Relaxed crystal structures

Ti2Zn2Al (I4/mmm), relaxed in r2SCAN:
{"group": "I4/mmm", "cell": {"a": 2.826, "c": 19.13}, "sites": [["Al", "2a", 0, 0, 0], ["Ti", "4e", 0, 0, 0.3953], ["Zn", "4e", 0, 0, 0.2055]]}
